Relaxed structures: CdSn2O2Cl2

In CdSn2O2Cl2, every Sn atom was replaced by Ge or Pb. Each began in the structure of CdSn2O2Cl2, and the atoms and the lattice relaxed within its symmetry.

CdGe2O2Cl2 (C2/m), relaxed in rev-vdW-DF2 (VASP):
{"group": "C2/m", "cell": {"a": 12.515, "b": 3.543, "c": 7.774, "beta": 128.23}, "sites": [["Cd", "2a", 0, 0, 0], ["Cl", "4i", 0.0744, 0.5, 0.8449], ["Ge", "4i", 0.174, 0, 0.5628], ["O", "4i", 0.2093, 0, 0.3487]]}

CdPb2O2Cl2 (C2/m), relaxed in r2SCAN+rVV10 (VASP):
{"group": "C2/m", "cell": {"a": 12.335, "b": 3.814, "c": 7.677, "beta": 123.63}, "sites": [["Cd", "2a", 0, 0, 0], ["Cl", "4i", 0.0681, 0.5, 0.2993], ["O", "4i", 0.1952, 0, 0.0695], ["Pb", "4i", 0.1825, 0, 0.7576]]}

CdPb2O2Cl2 (C2/m), relaxed in rev-vdW-DF2 (VASP):
{"group": "C2/m", "cell": {"a": 12.345, "b": 3.862, "c": 7.61, "beta": 122.51}, "sites": [["Cd", "2a", 0, 0, 0], ["Cl", "4i", 0.0635, 0.5, 0.3023], ["O", "4i", 0.1939, 0, 0.0703], ["Pb", "4i", 0.1859, 0, 0.7567]]}

CdGe2O2Cl2 (C2/m), held on the lattice of CdSn2O2Cl2, relaxed in r2SCAN+rVV10 (VASP):
{"group": "C2/m", "cell": {"a": 12.549, "b": 3.65, "c": 7.992, "beta": 126.23}, "sites": [["Cd", "2a", 0, 0, 0], ["Cl", "4i", 0.0659, 0.5, 0.2789], ["Ge", "4i", 0.185, 0, 0.8035], ["O", "4i", 0.209, 0, 0.0635]]}

CdGe2O2Cl2 (C2/m), held on the lattice of CdSn2O2Cl2, relaxed in rev-vdW-DF2 (VASP):
{"group": "C2/m", "cell": {"a": 12.518, "b": 3.712, "c": 7.911, "beta": 125.71}, "sites": [["Cd", "2a", 0, 0, 0], ["Cl", "4i", 0.0634, 0.5, 0.2813], ["Ge", "4i", 0.1852, 0, 0.8008], ["O", "4i", 0.2089, 0, 0.066]]}
